Relaxed crystal structures

Ta3N (R-3c), relaxed in r2SCAN:
{"group": "R-3c", "cell": {"a": 5.236, "c": 14.839}, "sites": [["Ta", "18e", 0.3297, 0, 0.25], ["N", "6b", 0, 0, 0]]}

BiBr3 (R-3c), relaxed in r2SCAN:
{"group": "R-3c", "cell": {"a": 7.008, "c": 19.505}, "sites": [["Br", "18e", 0.3214, 0, 0.25], ["Bi", "6b", 0, 0, 0]]}

BiCl3 (R-3c), relaxed in r2SCAN:
{"group": "R-3c", "cell": {"a": 6.65, "c": 18.684}, "sites": [["Cl", "18e", 0.3261, 0, 0.25], ["Bi", "6b", 0, 0, 0]]}

SbCl3 (R-3c), relaxed in r2SCAN:
{"group": "R-3c", "cell": {"a": 6.559, "c": 18.404}, "sites": [["Cl", "18e", 0.335, 0, 0.25], ["Sb", "6b", 0, 0, 0]]}

Re3H (R-3c), relaxed in r2SCAN:
{"group": "R-3c", "cell": {"a": 4.873, "c": 13.361}, "sites": [["Re", "18e", 0.3277, 0, 0.25], ["H", "6b", 0, 0, 0]]}

Ni3N (R-3c), relaxed in PBEsol:
{"group": "R-3c", "cell": {"a": 4.57, "c": 12.676}, "sites": [["Ni", "18e", 0.3341, 0, 0.25], ["N", "6b", 0, 0, 0]]}

ScBr3 (R-3c), relaxed in PBEsol:
{"group": "R-3c", "cell": {"a": 6.59, "c": 17.923}, "sites": [["Br", "18e", 0.3422, 0, 0.25], ["Sc", "6b", 0, 0, 0]]}

Tc3H (R-3c), relaxed in r2SCAN:
{"group": "R-3c", "cell": {"a": 4.827, "c": 13.21}, "sites": [["Tc", "18e", 0.3282, 0, 0.25], ["H", "6b", 0, 0, 0]]}
